Relaxed structures: P-4m2 InGaAs2(112) [zincblende (110)] on Pnma AlO2H(100)

1 cell of InGaAs2(112) on 4 of AlO2H(100), with [1-10] along [010]; the film is strained by +4.8% and −2.9% in the plane and +0.2% along its normal. The learned potential PET-MAD placed the film on the substrate, for up to three pairs of terminations. DFT then relaxed up to 6 Å on each side of the interface, with the rest of the substrate held and the rest of the film rigid, and the same atoms of each slab alone.

The interface (32 Al, 22 As, 11 Ga, 32 H, 11 In and 64 O atoms), relaxed in r2SCAN+rVV10:
172
Lattice="5.6681 0 0 0 8.719 0 0 0 56" pbc="T T F"
H 0.71 1.529 7.448
H 3.544 1.529 7.448
H 0.71 5.888 7.448
H 3.544 5.888 7.448
O 0.71 0.562 7.481
O 3.544 0.562 7.481
O 0.71 4.921 7.481
O 3.544 4.921 7.481
Al 2.126 4.172 8.486
Al 4.96 4.172 8.486
Al 2.126 8.532 8.486
Al 4.96 8.532 8.486
O 0.709 3.039 8.895
O 3.543 3.039 8.895
O 0.709 7.399 8.895
O 3.543 7.399 8.895
O 2.126 0.897 9.928
O 4.96 0.897 9.928
O 2.126 5.257 9.928
O 4.96 5.257 9.928
Al 0.709 1.977 10.397
Al 3.543 1.977 10.397
Al 0.709 6.336 10.397
Al 3.543 6.336 10.397
H 2.124 3.987 10.931
H 4.958 3.987 10.931
H 2.124 8.346 10.931
H 4.958 8.346 10.931
O 2.126 3.042 11.252
O 4.96 3.042 11.252
O 2.126 7.401 11.252
O 4.96 7.401 11.252
O 0.709 1.313 12.271
O 3.542 1.313 12.271
O 0.709 5.672 12.271
O 3.542 5.672 12.271
H 0.709 0.367 12.612
H 3.542 0.367 12.612
H 0.709 4.727 12.612
H 3.542 4.727 12.612
Al 2.126 2.384 13.107
Al 4.96 2.384 13.107
Al 2.126 6.743 13.107
Al 4.96 6.743 13.107
O 0.709 3.457 13.621
O 3.542 3.457 13.621
O 0.709 7.817 13.621
O 3.542 7.817 13.621
O 2.126 1.278 14.598
O 4.96 1.278 14.598
O 2.126 5.637 14.598
O 4.96 5.637 14.598
Al 0.709 0.204 15.112
Al 3.542 0.204 15.112
Al 0.709 4.564 15.112
Al 3.542 4.564 15.112
H 2.126 2.547 15.607
H 4.96 2.547 15.607
H 2.126 6.907 15.607
H 4.96 6.907 15.607
O 2.126 3.492 15.948
O 4.96 3.492 15.948
O 2.126 7.852 15.948
O 4.96 7.852 15.948
O 0.709 0.867 16.959
O 3.542 0.867 16.959
O 0.709 5.227 16.959
O 3.542 5.227 16.959
H 0.709 1.812 17.301
H 3.542 1.812 17.301
H 0.709 6.172 17.301
H 3.542 6.172 17.301
Al 2.126 4.155 17.796
Al 4.96 4.155 17.796
Al 2.126 8.515 17.796
Al 4.96 8.515 17.796
O 0.709 3.082 18.309
O 3.542 3.082 18.309
O 0.709 7.441 18.309
O 3.542 7.441 18.309
O 2.126 0.902 19.287
O 4.96 0.902 19.287
O 2.126 5.262 19.287
O 4.96 5.262 19.287
Al 0.709 1.976 19.801
Al 3.542 1.976 19.801
Al 0.709 6.335 19.801
Al 3.542 6.335 19.801
H 2.126 3.992 20.296
H 4.96 3.992 20.296
H 2.126 8.351 20.296
H 4.96 8.351 20.296
O 2.126 3.047 20.637
O 4.96 3.047 20.637
O 2.126 7.406 20.637
O 4.96 7.406 20.637
O 3.533 1.315 21.643
O 3.534 5.669 21.643
O 0.717 1.318 21.655
O 0.717 5.669 21.657
H 3.54 0.366 21.941
H 3.54 4.722 21.949
H 0.711 0.373 21.973
H 0.71 4.727 21.992
Al 2.12 2.377 22.504
Al 4.964 2.39 22.516
Al 2.123 6.723 22.505
Al 4.964 6.737 22.512
O 3.529 3.444 22.977
O 0.72 3.458 23.023
O 0.723 7.807 23.007
O 3.533 7.798 22.973
O 4.956 1.271 23.939
O 2.136 1.305 24.034
O 2.134 5.649 24.041
O 4.946 5.636 23.951
Al 0.69 0.208 24.447
Al 3.572 0.176 24.393
Al 3.559 4.529 24.412
Al 0.679 4.575 24.493
H 2.152 2.704 25.188
H 2.153 7.083 25.192
O 4.92 3.798 25.404
O 2.171 8.048 25.399
O 4.948 8.154 25.41
O 2.163 3.656 25.456
H 4.993 7.226 25.692
H 4.964 2.929 25.841
As 0.679 5.814 27.298
As 0.475 1.634 27.401
Ga 1.801 3.671 27.702
In 1.809 8.123 27.762
As 3.566 3.629 29.409
Ga 4.965 1.563 29.529
In 4.918 5.899 29.468
As 3.603 8.199 29.621
As 0.744 1.492 31.526
In 2.096 3.773 31.589
Ga 2.112 8.107 31.602
As 0.703 6.026 31.655
As 3.56 8.044 33.592
In 4.936 1.59 33.675
Ga 4.95 5.95 33.673
As 3.561 3.855 33.756
As 0.726 5.898 35.677
As 0.727 1.708 35.842
Ga 2.116 3.804 35.759
In 2.102 8.162 35.761
Ga 4.95 1.657 37.844
As 3.56 3.752 37.763
In 4.936 6.016 37.846
As 3.561 8.281 37.927
As 0.726 1.605 39.848
In 2.102 3.87 39.931
Ga 2.116 8.23 39.929
As 0.727 6.135 40.012
As 3.56 8.178 41.933
In 4.936 1.723 42.016
Ga 4.95 6.084 42.014
As 3.561 3.988 42.097
As 0.688 6.01 44.045
Ga 2.113 3.934 44.087
In 2.072 8.271 44.071
As 0.716 1.837 44.19
As 3.573 3.859 46.102
Ga 4.958 1.766 46.238
As 3.568 8.399 46.234
In 4.952 6.135 46.291
Ga 1.708 8.348 47.802
In 1.68 3.929 47.885
As 0.42 1.645 48.433
As 0.615 6.27 48.58

The strained slab of P-4m2 InGaAs2(112) [zincblende (110)] alone (22 As, 11 Ga and 11 In atoms), relaxed in r2SCAN+rVV10:
44
Lattice="5.6681 0 0 0 8.719 0 0 0 34.56" pbc="T T F"
As 0.626 5.758 6.549
As 0.408 1.673 6.69
In 1.663 8.113 7.233
Ga 1.697 3.681 7.35
In 4.941 5.91 8.821
Ga 4.957 1.54 8.893
As 3.567 3.632 8.898
As 3.557 8.181 9.024
As 0.713 1.476 10.936
Ga 2.102 8.099 11.038
In 2.061 3.766 11.053
As 0.675 6.027 11.07
As 3.549 8.042 13.027
In 4.925 1.588 13.11
Ga 4.939 5.948 13.108
As 3.55 3.852 13.191
As 0.715 5.896 15.112
Ga 2.105 3.802 15.193
In 2.091 8.16 15.195
As 0.716 1.706 15.276
As 3.549 3.749 17.197
Ga 4.939 1.655 17.278
In 4.925 6.014 17.28
As 3.55 8.279 17.361
As 0.715 1.603 19.282
In 2.091 3.867 19.366
As 0.716 6.132 19.446
Ga 2.105 8.228 19.363
Ga 4.939 6.082 21.449
As 3.549 8.176 21.367
In 4.925 1.721 21.451
As 3.55 3.986 21.532
Ga 2.102 3.932 23.522
As 0.677 6.008 23.479
In 2.061 8.269 23.505
As 0.705 1.835 23.625
As 3.562 3.857 25.536
Ga 4.947 1.764 25.673
In 4.941 6.133 25.725
As 3.557 8.397 25.669
Ga 1.697 8.345 27.237
In 1.669 3.927 27.32
As 0.409 1.643 27.867
As 0.604 6.268 28.015
